Relaxed crystal structures

RbBrF (R-3m), relaxed in r2SCAN+rVV10:
{"group": "R-3m", "cell": {"a": 4.692, "c": 29.394}, "sites": [["Rb", "6c", 0, 0, 0.2179], ["F", "6c", 0, 0, 0.1249], ["Br", "6c", 0, 0, 0.0405]]}

SnBrF (Pnma), relaxed in r2SCAN+rVV10:
{"group": "Pnma", "cell": {"a": 12.115, "b": 4.345, "c": 6.146}, "sites": [["Sn", "4c", 0.0725, 0.25, 0.2098], ["Br", "4c", 0.8707, 0.25, 0.3919], ["F", "4c", 0.9784, 0.25, 0.8977]]}

GeBrF (P21), relaxed in r2SCAN+rVV10:
{"group": "P2_1", "cell": {"a": 5.938, "b": 4.52, "c": 6.401, "beta": 123.16}, "sites": [["Ge", "2a", 0.1421, 0, 0.2694], ["Br", "2a", 0.5616, -0.0828, 0.282], ["F", "2a", 0.0788, 0.3746, 0.1074]]}

GeBrF (P21/c), relaxed in r2SCAN+rVV10:
{"group": "P2_1/c", "cell": {"a": 5.968, "b": 4.507, "c": 10.755, "beta": 107.91}, "sites": [["Ge", "4e", 0.2507, 0.9357, 0.3209], ["Br", "4e", 0.3183, 0.0295, 0.108], ["F", "4e", 0.8975, 0.0648, 0.238]]}

BiBrF2 (P21/m), relaxed in r2SCAN+rVV10:
{"group": "P2_1/m", "cell": {"a": 7.146, "b": 4.135, "c": 5.733, "beta": 89.6}, "sites": [["Bi", "2e", 0.2507, 0.25, 0.001], ["Br", "2e", 0.2464, 0.25, 0.5302], ["F", "2e", 0.9139, 0.25, 0.0483], ["F", "2e", 0.5808, 0.25, 0.9352]]}

SbBrF2 (Pmn21), relaxed in r2SCAN+rVV10:
{"group": "Pmn2_1", "cell": {"a": 7.075, "b": 5.839, "c": 4.36}, "sites": [["Sb", "2a", 0, -0.0202, 0], ["Br", "2a", 0, 0.3721, 0.239], ["F", "4b", 0.1855, 0.8793, 0.3156]]}

GeBrF (P21/c), relaxed in r2SCAN+D4:
{"group": "P2_1/c", "cell": {"a": 6.052, "b": 4.569, "c": 10.841, "beta": 107.02}, "sites": [["Ge", "4e", 0.2432, 0.9447, 0.3169], ["Br", "4e", 0.3175, 0.0244, 0.1082], ["F", "4e", 0.9008, 0.0734, 0.2374]]}

GeBrF (Pna21), relaxed in r2SCAN+rVV10:
{"group": "Pna2_1", "cell": {"a": 5.976, "b": 10.268, "c": 4.492}, "sites": [["Ge", "4a", 0.2109, 0.0704, 0.1802], ["Br", "4a", 0.4, 0.858, 0.2592], ["F", "4a", 0.9055, 0.9862, 0.3044]]}

GeBrF (P212121), relaxed in r2SCAN+rVV10:
{"group": "P2_12_12_1", "cell": {"a": 11.112, "b": 4.492, "c": 5.831}, "sites": [["Ge", "4a", 0.1271, 0.1825, 0.2866], ["Br", "4a", 0.1542, 0.2203, 0.863], ["F", "4a", 0.9457, 0.2967, 0.2407]]}
